Relaxed surfaces of GeNi3Ag2 (P-3)

Miller indices refer to the conventional cell with roughly a = 5.0 Å, c = 11.3 Å. A slab's termination, or an adsorbate's site, needn't be the most stable one. Unless it was free, the lattice is the bulk crystal's, which may come from another functional.

A (0001) slab with O added as an adsorbate (6 Ag, 3 Ge, 9 Ni and 1 O atoms), relaxed in RPBE with the first 10 atoms held:
19
Lattice="5.0713 0 0 -2.5356 4.3919 0 0 0 23.5136" pbc="T T F"
Ag 1.69 0.002 5.959
Ag 4.224 1.462 5.959
Ag 1.693 2.927 5.959
Ag 0.84 1.458 8.415
Ag -1.693 2.935 8.415
Ag 0.853 4.391 8.415
Ni -0.097 1.463 10.89
Ge 2.536 1.464 10.886
Ni 1.317 3.576 10.89
Ni -1.22 3.744 10.89
Ge 0 0 12.934
Ni 2.566 0.008 12.997
Ni 1.259 2.166 12.997
Ni 3.781 2.219 12.997
Ge 0 2.928 15.02
Ni 1.272 0.712 15.129
Ni 3.819 0.746 15.13
Ni 2.516 2.935 15.129
O 0 0 16.319

A (0001) slab with O added as an adsorbate (6 Ag, 3 Ge, 9 Ni and 1 O atoms), relaxed in RPBE with the first 10 atoms held:
19
Lattice="5.0713 0 0 -2.5356 4.3919 0 0 0 23.5136" pbc="T T F"
Ag 1.69 0.002 5.959
Ag 4.224 1.462 5.959
Ag 1.693 2.927 5.959
Ag 0.84 1.458 8.415
Ag -1.693 2.935 8.415
Ag 0.853 4.391 8.415
Ni -0.097 1.463 10.89
Ge 2.536 1.464 10.886
Ni 1.317 3.576 10.89
Ni -1.22 3.744 10.89
Ge -0.003 0.006 12.955
Ni -1.269 2.22 12.975
Ni 1.224 2.163 12.982
Ni 0.027 4.388 12.98
Ni 2.524 2.9 14.941
Ni 3.772 0.677 15.048
Ni 1.316 0.661 15.053
Ge 0.002 2.959 15.225
O 0.01 1.368 16.275

A (0001) slab with O2H added as an adsorbate (6 Ag, 3 Ge, 1 H, 9 Ni and 2 O atoms), relaxed in RPBE with the first 10 atoms held:
21
Lattice="5.0713 0 0 -2.5356 4.3919 0 0 0 23.5136" pbc="T T F"
Ag 1.69 0.002 5.959
Ag 4.224 1.462 5.959
Ag 1.693 2.927 5.959
Ag 0.84 1.458 8.415
Ag -1.693 2.935 8.415
Ag 0.853 4.391 8.415
Ni -0.097 1.463 10.89
Ge 2.536 1.464 10.886
Ni 1.317 3.576 10.89
Ni -1.22 3.744 10.89
Ge -2.531 4.388 12.926
Ni 2.58 0.004 12.996
Ni 1.259 2.154 12.988
Ni 3.782 2.221 12.998
Ge 0.016 2.919 15.004
Ni 1.317 0.702 15.076
Ni 3.852 0.742 15.077
Ni 2.519 2.901 15.075
O -2.504 4.374 16.386
O 4.759 0.193 17.959
H -2.074 4.102 18.316

A (0001) slab with O2H added as an adsorbate (6 Ag, 3 Ge, 1 H, 9 Ni and 2 O atoms), relaxed in RPBE with the first 10 atoms held:
21
Lattice="5.0713 0 0 -2.5356 4.3919 0 0 0 23.5136" pbc="T T F"
Ag 1.69 0.002 5.959
Ag 4.224 1.462 5.959
Ag 1.693 2.927 5.959
Ag 0.84 1.458 8.415
Ag -1.693 2.935 8.415
Ag 0.853 4.391 8.415
Ni -0.097 1.463 10.89
Ge 2.536 1.464 10.886
Ni 1.317 3.576 10.89
Ni -1.22 3.744 10.89
Ge -0.001 0.028 12.96
Ni 1.249 2.134 12.964
Ni 3.791 2.195 12.969
Ni 0.038 4.385 13.012
Ni 2.516 3.065 14.923
Ge 0.009 2.929 14.984
Ni 1.32 0.806 15.13
Ni 3.743 0.854 15.194
O 3.384 0.905 17.049
O 1.885 0.844 17.179
H -0.763 4.358 17.601

A (0001) slab (6 Ag, 3 Ge and 9 Ni atoms), relaxed in RPBE with the first 10 atoms held:
18
Lattice="5.0713 0 0 -2.5356 4.3919 0 0 0 23.5136" pbc="T T F"
Ag 1.69 0.002 5.959
Ag 4.224 1.462 5.959
Ag 1.693 2.927 5.959
Ag 0.84 1.458 8.415
Ag -1.693 2.935 8.415
Ag 0.853 4.391 8.415
Ni -0.097 1.463 10.89
Ge 2.536 1.464 10.886
Ni 1.317 3.576 10.89
Ni -1.22 3.744 10.89
Ge 0.001 0 12.96
Ni -1.283 2.235 12.975
Ni 1.242 2.162 12.976
Ni 0.043 4.386 12.975
Ni 1.276 0.712 15.014
Ni 3.819 0.747 15.014
Ni 2.517 2.931 15.015
Ge 0.001 2.927 15.146
